Relaxed structures: P63/mmc LaSeF(10-10) on P4/nmm AcOCl(001)

1 cell of LaSeF(10-10) on 2 of AcOCl(001), with [1-210] along [100]; the film is strained by +3.5% and +0.8% in the plane and −1.1% along its normal. The learned potential PET-MAD placed the film on the substrate, for up to three pairs of terminations. DFT then relaxed up to 6 Å on each side of the interface, with the rest of the substrate held and the rest of the film rigid, and the same atoms of each slab alone.

The interface (12 Ac, 12 Cl, 10 F, 10 La, 12 O and 10 Se atoms), relaxed in r2SCAN+rVV10:
66
Lattice="4.2392 0 0 0 8.4783 0 0 0 53.76" pbc="T T F"
Cl 2.109 0.007 7.109
Cl 2.109 4.247 7.109
Ac 0.002 2.123 8.47
Ac 0.002 6.362 8.47
O 0.006 0.002 9.722
O 2.122 2.123 9.722
O 0.006 4.242 9.722
O 2.122 6.362 9.722
Ac 2.118 0.003 10.983
Ac 2.118 4.242 10.983
Cl 0 2.12 12.289
Cl 0 6.359 12.289
Cl 2.12 0 14.158
Cl 2.12 4.239 14.158
Ac 0 2.12 15.499
Ac 0 6.359 15.499
O 0 0 16.767
O 2.12 2.12 16.767
O 0 4.239 16.767
O 2.12 6.359 16.767
Ac 2.12 0 18.036
Ac 2.12 4.239 18.036
Cl 0 2.12 19.377
Cl 0 6.359 19.377
Cl 2.12 0 21.246
Cl 2.12 4.239 21.246
Ac 0 2.123 22.589
Ac 0 6.388 22.594
O 0 4.256 23.826
O 0 0.022 23.903
O 2.12 2.102 23.858
O 2.12 6.412 23.86
Ac 2.12 4.255 25.097
Ac 2.12 0.023 25.157
Cl 0.001 6.391 26.54
Cl 0.002 2.194 26.567
F 2.12 4.338 27.624
La 0.001 4.366 28.918
Se 2.123 6.518 30.03
Se 2.123 2.261 30.06
La 0.004 0.148 31.25
F 0.002 4.403 31.257
F 2.124 0.157 32.448
La 2.123 4.405 32.433
Se 0.004 2.276 33.641
Se 0.004 6.542 33.641
F 2.124 4.417 34.837
La 2.124 0.177 34.86
La 0.004 4.416 36.03
F 0.004 0.178 36.053
Se 2.122 2.298 37.244
Se 2.123 6.536 37.247
F 0.004 4.417 38.439
La 0.004 0.177 38.462
La 2.123 4.416 39.632
F 2.124 0.178 39.654
Se 4.237 2.307 40.845
Se 4.238 6.521 40.847
F 2.124 4.413 42.035
La 2.126 0.177 42.065
F 0.006 0.176 43.245
La 0.003 4.413 43.255
Se 2.123 2.312 44.423
Se 2.125 6.521 44.422
La 0.005 0.176 45.584
F 2.124 0.178 46.764

The strained slab of P63/mmc LaSeF(10-10) alone (10 F, 10 La and 10 Se atoms), relaxed in r2SCAN+rVV10:
30
Lattice="4.2392 0 0 0 8.4783 0 0 0 33.6" pbc="T T F"
F 2.136 4.569 7.272
La 0.016 4.565 8.467
Se 2.134 2.428 9.595
Se 2.134 6.705 9.596
La 0.017 0.326 10.806
F 0.015 4.568 10.796
F 2.135 0.325 12.006
La 2.135 4.566 11.988
Se 0.016 2.438 13.19
Se 0.016 6.698 13.189
La 2.136 0.328 14.414
F 2.136 4.568 14.391
F 0.017 0.329 15.606
La 0.016 4.567 15.584
Se 2.135 2.449 16.798
Se 2.136 6.687 16.801
La 0.016 0.328 18.016
F 0.016 4.568 17.993
F 2.136 0.329 19.208
La 2.136 4.567 19.186
Se 0.011 2.459 20.399
Se 0.012 6.673 20.401
La 2.138 0.328 21.619
F 2.136 4.564 21.588
F 0.019 0.327 22.799
La 0.015 4.564 22.809
Se 2.135 2.463 23.977
Se 2.138 6.673 23.976
La 0.017 0.328 25.138
F 2.137 0.33 26.318
